Relaxed surfaces of SnV3W13Sb (I4mm)

Miller indices refer to the conventional cell with roughly a = 3.2 Å, c = 59.6 Å. A slab's termination, or an adsorbate's site, needn't be the most stable one. Unless it was free, the lattice is the bulk crystal's, which may come from another functional.

A (001) slab (2 Sb, 2 Sn, 6 V and 26 W atoms, net moment 0.3 μB), relaxed in r2SCAN with the first 30 atoms held:
36
Lattice="3.1619 0 0 0 3.1619 0 0 0 71.0792" pbc="T T F"
W 1.581 1.581 12.05
W 0 0 13.625
W 1.581 1.581 15.209
W 0 0 16.801
W 1.581 1.581 18.373
V 0 0 19.89
W 1.581 1.581 21.404
W 0 0 22.977
W 1.581 1.581 24.569
W 0 0 26.153
W 1.581 1.581 27.738
W 0 0 29.318
W 1.581 1.581 30.905
V 0 0 32.356
Sn 1.581 1.581 34.052
Sb 1.581 1.581 37.027
V 0 0 38.667
W 1.581 1.581 40.116
W 0 0 41.707
W 1.581 1.581 43.282
W 0 0 44.866
W 1.581 1.581 46.458
W 0 0 48.03
V 1.581 1.581 49.547
W 0 0 51.061
W 1.581 1.581 52.634
W 0 0 54.226
W 1.581 1.581 55.81
W 0 0 57.395
W 1.581 1.581 58.974
Sb 0 0 7.306
V 1.581 1.581 9.048
W 0 0 10.456
W 0 0 60.567
V 1.581 1.581 61.99
Sn 0 0 63.829

A (107) slab (8 Sb, 8 Sn, 24 V and 104 W atoms), relaxed in r2SCAN with the first 56 atoms held:
144
Lattice="3.1619 0 0 0 63.3089 0 0 0 26.3319" pbc="T T F"
W 0 27.82 11.001
W 1.581 59.474 11.001
Sn 0 1.154 11.175
Sn 1.581 32.808 11.175
V 1.581 6.03 11.307
V 0 37.684 11.307
W 0 10.906 11.439
W 1.581 42.561 11.439
W 1.581 15.907 11.618
W 0 47.562 11.618
W 0 20.774 11.746
W 1.581 52.428 11.746
W 1.581 25.787 11.93
W 0 57.441 11.93
V 0 30.666 12.063
V 1.581 62.321 12.063
Sb 0 3.941 12.215
Sb 1.581 35.595 12.215
W 1.581 8.878 12.37
W 0 40.533 12.37
W 0 13.882 12.55
W 1.581 45.537 12.55
W 1.581 18.747 12.678
W 0 50.402 12.678
W 0 23.75 12.857
W 1.581 55.404 12.857
W 1.581 28.755 13.037
W 0 60.409 13.037
W 0 6.834 13.295
W 1.581 38.489 13.295
W 1.581 11.837 13.474
W 0 43.492 13.474
V 0 16.776 13.63
V 1.581 48.431 13.63
W 1.581 21.712 13.784
W 0 53.367 13.784
W 0 26.714 13.963
W 1.581 58.369 13.963
Sn 0 0.048 14.137
Sn 1.581 31.703 14.137
V 1.581 4.924 14.269
V 0 36.579 14.269
W 0 9.801 14.402
W 1.581 41.455 14.402
W 1.581 14.802 14.58
W 0 46.456 14.58
W 0 19.668 14.709
W 1.581 51.323 14.709
W 1.581 24.681 14.892
W 0 56.336 14.892
V 0 29.561 15.025
V 1.581 61.215 15.025
Sb 0 2.835 15.177
Sb 1.581 34.49 15.177
W 1.581 7.773 15.332
W 0 39.427 15.332
W 0 9.101 7.559
W 1.581 40.755 7.559
W 1.581 14.011 7.728
W 0 45.666 7.728
V 0 18.89 7.939
V 1.581 50.544 7.939
W 1.581 23.846 8.04
W 0 55.5 8.04
Sn 0 2.213 8.245
W 0 28.882 8.225
Sn 1.581 33.867 8.245
W 1.581 60.536 8.225
V 1.581 7.354 8.304
V 0 39.008 8.304
W 0 12.11 8.475
W 1.581 43.764 8.475
W 1.581 17.01 8.706
W 0 48.664 8.706
W 0 21.936 8.804
W 1.581 53.59 8.804
Sb 0 5.194 8.991
W 1.581 26.942 8.961
V 0 31.623 9.031
Sb 1.581 36.849 8.991
W 0 58.596 8.961
V 1.581 63.277 9.031
W 1.581 10.054 9.408
W 0 41.709 9.408
W 0 15.006 9.578
W 1.581 46.66 9.578
W 1.581 19.858 9.723
W 0 51.513 9.723
W 0 24.874 9.866
W 1.581 56.529 9.866
W 1.581 29.84 10.101
W 0 61.494 10.101
W 0 7.977 10.339
W 1.581 39.631 10.339
W 1.581 12.954 10.528
W 0 44.608 10.528
V 0 17.876 10.705
V 1.581 49.53 10.705
W 1.581 22.817 10.839
W 0 54.471 10.839
W 0 12.776 15.481
W 1.581 44.431 15.481
W 1.581 17.653 15.609
W 0 49.307 15.609
W 0 22.632 15.807
W 1.581 54.286 15.807
W 1.581 27.636 15.977
W 0 59.291 15.977
W 0 5.724 16.267
W 1.581 37.379 16.267
W 1.581 10.73 16.468
V 0 15.669 16.545
W 0 42.384 16.468
V 1.581 47.324 16.545
W 1.581 20.569 16.778
W 0 52.224 16.778
W 0 25.561 16.925
W 1.581 57.215 16.925
V 1.581 3.786 17.288
Sn 1.581 30.514 17.341
V 0 35.44 17.288
Sn 0 62.169 17.341
W 0 8.643 17.364
W 1.581 40.298 17.364
W 1.581 13.687 17.524
W 0 45.341 17.524
W 0 18.497 17.653
W 1.581 50.151 17.653
W 1.581 23.481 17.854
W 0 55.135 17.854
V 0 28.294 18.012
V 1.581 59.949 18.012
W 1.581 6.721 18.099
W 0 38.376 18.099
W 0 11.787 18.286
W 1.581 16.544 18.335
W 1.581 43.441 18.286
W 0 48.199 18.335
Sb 0 1.735 18.435
Sb 1.581 33.389 18.435
W 0 21.587 18.612
W 1.581 53.241 18.612
W 1.581 26.552 18.758
W 0 58.206 18.758
